Relaxed point defects in Ca2PbSnSi2O10 (P-1)

Each is one defect in a periodic cell, named by the atoms that it adds and removes. Nearby atoms may have rearranged, and its site needn't be the most stable one. Unless it was free, the lattice is the bulk crystal's, which may come from another functional.

One O vacancy (Ca12O59Pb6Si12Sn6), relaxed in r2SCAN:
95
Lattice="0.0392 -7.6871 -6.7262 11.1248 0.026 0.0575 -15.9799 -8.6076 6.5869" pbc="T T T"
Si 1.147 -8.069 -5.061
Si 6.609 -8.05 -5.026
Ca 3.492 -6.085 -4.744
Ca 8.981 -6.051 -4.686
O -0.281 -7.709 -4.326
O 5.192 -7.757 -4.222
O -3.354 -8.035 -3.913
O 2.271 -8.092 -3.843
Pb -1.577 -9.297 -3.465
Sn 3.986 -9.255 -3.348
Sn 5.56 -3.828 -3.307
Pb -0.02 -3.751 -3.084
O -5.459 -10.449 -2.959
O 0.254 -10.512 -2.91
O 1.776 -5.084 -2.774
O 7.238 -5.039 -2.838
O -2.863 -10.855 -2.558
O 2.797 -10.754 -2.468
O -1.34 -5.468 -2.404
O 4.355 -5.317 -2.432
Ca -6.626 -12.441 -2.049
Ca -0.977 -12.419 -2.028
Ca 0.607 -7.023 -1.963
Ca 6.044 -7.017 -1.922
Si -4.281 -10.468 -1.81
O -8.49 -13.693 -1.735
O -2.847 -13.636 -1.666
Si 1.372 -10.453 -1.691
O -1.234 -8.285 -1.72
O 4.203 -8.26 -1.659
Si -2.764 -5.081 -1.687
Si 2.949 -5.03 -1.619
O 5.811 -2.841 -1.619
O -11.249 -14.443 -0.976
O -5.772 -14.444 -0.97
O -4.156 -9.038 -1.034
O 1.476 -9.022 -0.905
O 3.004 -3.564 -0.878
O -10.228 -11.695 -0.77
O -4.79 -11.633 -0.785
O 8.459 -3.643 -0.821
O -3.268 -6.249 -0.672
O 9.522 -0.781 -0.655
O 2.516 -6.253 -0.635
O 4.121 -0.805 -0.633
Pb -0.692 -2.765 -0.215
Sn -9.564 -13.546 -0.068
Pb -4.04 -13.496 0.041
Sn -7.974 -8.153 -0.041
Pb -2.414 -8.166 -0.04
Sn 4.746 -2.688 0.039
O -14.334 -15.453 0.577
O -8.924 -15.418 0.596
O 0.071 -4.679 0.644
O -1.644 -10.055 0.726
O -7.327 -10.015 0.65
O 5.374 -4.579 0.65
O 1.046 -1.782 0.814
O -7.9 -12.657 0.875
O -6.286 -7.255 0.855
O -0.625 -7.267 0.899
O 6.458 -1.791 0.904
O -13.399 -12.671 0.952
O -1.828 -2.661 1.54
O -10.666 -13.402 1.581
Si -7.805 -11.218 1.646
O -9.039 -8.006 1.627
Si -6.177 -5.808 1.612
Ca -3.676 -3.931 1.624
O -5.181 -13.327 1.747
O -3.58 -8.05 1.659
Si -0.483 -5.834 1.657
O 3.682 -2.555 1.691
Si -2.145 -11.211 1.758
Ca -10.895 -9.264 1.89
Ca -5.455 -9.261 1.939
Ca 1.825 -3.8 1.98
O -9.244 -10.929 2.403
O -7.587 -5.503 2.418
O -1.914 -5.448 2.382
O -3.535 -10.792 2.549
O -5.005 -5.728 2.776
O -12.112 -11.226 2.878
O -6.713 -11.114 2.886
O 0.626 -5.817 2.888
Sn -8.778 -6.999 3.303
Pb -3.238 -6.971 3.345
O -1.419 -8.223 3.849
O -7.052 -8.15 3.754
O -9.974 -8.497 4.189
O -4.508 -8.614 4.275
Ca -8.325 -10.178 4.716
Ca -13.706 -10.101 4.684
Si -11.389 -8.187 4.977
Si -5.94 -8.178 4.975
